Relaxed structures: Fm-3m SrO(100) on Pnma Ca2Sn(001)

6 cells of SrO(100) on 2 of Ca2Sn(001), with [001] along [010]; the film is strained by +2.4% and −2.1% in the plane and +0.2% along its normal. The learned potential PET-MAD placed the film on the substrate, for up to three pairs of terminations. DFT then relaxed up to 6 Å on each side of the interface, with the rest of the substrate held and the rest of the film rigid, and the same atoms of each slab alone.

The interface (40 Ca, 42 O, 20 Sn and 42 Sr atoms), relaxed in r2SCAN+rVV10:
144
Lattice="5.0405 0 0 0 15.8144 0 0 0 53.76" pbc="T T F"
Ca 3.78 3.78 6.96
Ca 3.78 11.687 6.96
Sn 1.26 2.051 7.525
Sn 1.26 9.958 7.525
Ca 1.252 6.814 7.656
Ca 1.252 14.721 7.656
Ca 3.779 1.148 9.122
Ca 3.779 9.055 9.122
Sn 3.775 5.927 9.425
Sn 3.775 13.834 9.425
Ca 1.26 3.787 10.206
Ca 1.26 11.694 10.206
Ca 1.263 7.76 11.414
Ca 1.263 15.667 11.414
Sn 3.78 1.98 12.159
Sn 3.78 9.887 12.159
Ca 3.78 5.196 12.524
Ca 3.78 13.103 12.524
Ca 1.26 2.712 13.877
Ca 1.26 10.619 13.877
Sn 1.26 5.927 14.242
Sn 1.26 13.834 14.242
Ca 3.78 0.179 14.951
Ca 3.78 8.086 14.951
Ca 3.78 4.132 16.215
Ca 3.78 12.04 16.215
Sn 1.26 1.973 16.924
Sn 1.26 9.881 16.924
Ca 1.26 6.665 17.289
Ca 1.26 14.573 17.289
Ca 3.78 1.242 18.642
Ca 3.78 9.149 18.642
Sn 3.78 5.934 19.007
Sn 3.78 13.841 19.007
Ca 1.26 3.775 19.717
Ca 1.26 11.682 19.717
Ca 1.26 7.728 20.981
Ca 1.26 15.636 20.981
Sn 3.78 1.98 21.69
Sn 3.78 9.887 21.69
Ca 3.78 5.196 22.055
Ca 3.78 13.103 22.055
Ca 1.26 2.712 23.408
Ca 1.26 10.619 23.408
Sn 1.26 5.927 23.773
Sn 1.26 13.834 23.773
Ca 3.857 0.157 24.498
Ca 3.703 8.063 24.498
Ca 3.571 4.136 25.739
Ca 3.99 12.043 25.74
Sn 0.914 2.027 26.545
Sn 1.607 9.934 26.546
Ca 1.098 6.829 26.723
Ca 1.422 14.736 26.722
Sn 3.471 6.009 28.326
Sn 4.089 13.918 28.326
Ca 3.242 1.269 28.541
Ca 4.318 9.175 28.542
Ca 0.725 4.137 28.895
Ca 1.795 12.045 28.895
O 2.744 1.437 30.931
O 4.816 9.344 30.931
O 0.278 3.986 31.226
O 2.242 11.894 31.226
Sr 0.178 1.318 31.327
Sr 5.037 6.732 31.275
Sr 2.342 9.226 31.326
Sr 2.523 14.639 31.274
Sr 2.76 4.186 31.384
Sr 4.8 12.094 31.384
O 2.485 6.746 31.688
O 0.035 14.652 31.688
Sr 2.588 1.421 33.935
O 0.069 1.488 33.876
O 2.616 4.002 33.904
Sr 0.094 4.079 33.902
O 5.032 6.724 33.95
Sr 4.974 9.329 33.935
O 2.453 9.396 33.876
O 4.946 11.909 33.904
Sr 2.428 11.986 33.902
O 2.53 14.631 33.95
Sr 2.519 6.709 34
Sr 0.002 14.616 34
Sr 0.002 1.435 36.507
O 2.522 1.435 36.507
O 0.002 4.071 36.507
Sr 2.522 4.071 36.507
Sr 0.002 6.707 36.507
O 2.522 6.707 36.507
O 0.002 9.342 36.507
Sr 2.522 9.342 36.507
Sr 0.002 11.978 36.507
O 2.522 11.978 36.507
O 0.002 14.614 36.507
Sr 2.522 14.614 36.507
O 0.002 1.435 39.087
Sr 2.522 1.435 39.087
Sr 0.002 4.071 39.087
O 2.522 4.071 39.087
O 0.002 6.707 39.087
Sr 2.522 6.707 39.087
Sr 0.002 9.342 39.087
O 2.522 9.342 39.087
O 0.002 11.978 39.087
Sr 2.522 11.978 39.087
Sr 0.002 14.614 39.087
O 2.522 14.614 39.087
Sr 0.002 1.435 41.667
O 2.522 1.435 41.667
O 0.002 4.071 41.667
Sr 2.522 4.071 41.667
Sr 0.002 6.707 41.667
O 2.522 6.707 41.667
O 0.002 9.342 41.667
Sr 2.522 9.342 41.667
Sr 0.002 11.978 41.667
O 2.522 11.978 41.667
O 0.002 14.614 41.667
Sr 2.522 14.614 41.667
O 0.001 1.432 44.246
Sr 2.522 1.437 44.247
Sr 0.002 4.073 44.247
O 2.521 4.068 44.246
O 0.001 6.703 44.246
Sr 2.522 6.709 44.247
Sr 0.002 9.344 44.247
O 2.521 9.339 44.246
O 0.001 11.975 44.246
Sr 2.522 11.98 44.247
Sr 0.002 14.616 44.247
O 2.521 14.61 44.246
O 2.521 1.425 46.727
O 0.001 4.061 46.727
O 2.521 6.697 46.727
O 0.001 9.332 46.727
O 2.521 11.968 46.727
O 0.001 14.604 46.727
Sr 0.001 1.433 46.797
Sr 2.521 4.069 46.797
Sr 0.001 6.705 46.797
Sr 2.521 9.341 46.797
Sr 0.001 11.976 46.797
Sr 2.521 14.612 46.797

The strained slab of Fm-3m SrO(100) alone (42 O and 42 Sr atoms), relaxed in r2SCAN+rVV10:
84
Lattice="5.0405 0 0 0 15.8144 0 0 0 28.8" pbc="T T F"
Sr 0.001 1.432 6.706
Sr 2.522 4.067 6.706
Sr 0.001 6.703 6.706
Sr 2.522 9.339 6.706
Sr 0.001 11.975 6.706
Sr 2.522 14.61 6.706
O 2.522 1.428 6.765
O 0.001 4.064 6.765
O 2.522 6.699 6.765
O 0.001 9.335 6.765
O 2.522 11.971 6.765
O 0.001 14.607 6.765
O 0.002 1.431 9.225
O 2.522 4.067 9.225
O 0.002 6.702 9.225
O 2.522 9.338 9.225
O 0.002 11.974 9.225
O 2.522 14.61 9.225
Sr 2.522 1.432 9.251
Sr 0.002 4.068 9.251
Sr 2.522 6.703 9.251
Sr 0.002 9.339 9.251
Sr 2.522 11.975 9.251
Sr 0.002 14.611 9.251
Sr 0.002 1.433 11.82
O 2.522 1.433 11.82
O 0.002 4.068 11.82
Sr 2.522 4.068 11.82
Sr 0.002 6.704 11.82
O 2.522 6.704 11.82
O 0.002 9.34 11.82
Sr 2.522 9.34 11.82
Sr 0.002 11.976 11.82
O 2.522 11.976 11.82
O 0.002 14.611 11.82
Sr 2.522 14.611 11.82
O 0.002 1.433 14.4
Sr 2.522 1.433 14.4
Sr 0.002 4.068 14.4
O 2.522 4.068 14.4
O 0.002 6.704 14.4
Sr 2.522 6.704 14.4
Sr 0.002 9.34 14.4
O 2.522 9.34 14.4
O 0.002 11.976 14.4
Sr 2.522 11.976 14.4
Sr 0.002 14.611 14.4
O 2.522 14.611 14.4
Sr 0.002 1.433 16.98
O 2.522 1.433 16.98
O 0.002 4.068 16.98
Sr 2.522 4.068 16.98
Sr 0.002 6.704 16.98
O 2.522 6.704 16.98
O 0.002 9.34 16.98
Sr 2.522 9.34 16.98
Sr 0.002 11.976 16.98
O 2.522 11.976 16.98
O 0.002 14.611 16.98
Sr 2.522 14.611 16.98
O 0.001 1.429 19.559
Sr 2.522 1.435 19.56
Sr 0.002 4.071 19.56
O 2.521 4.065 19.559
O 0.001 6.701 19.559
Sr 2.522 6.706 19.56
Sr 0.002 9.342 19.56
O 2.521 9.336 19.559
O 0.001 11.972 19.559
Sr 2.522 11.978 19.56
Sr 0.002 14.613 19.56
O 2.521 14.608 19.559
O 2.521 1.423 22.04
O 0.001 4.058 22.04
O 2.521 6.694 22.04
O 0.001 9.33 22.04
O 2.521 11.966 22.04
O 0.001 14.601 22.04
Sr 0.001 1.431 22.11
Sr 2.521 4.067 22.11
Sr 0.001 6.702 22.11
Sr 2.521 9.338 22.11
Sr 0.001 11.974 22.11
Sr 2.521 14.61 22.11
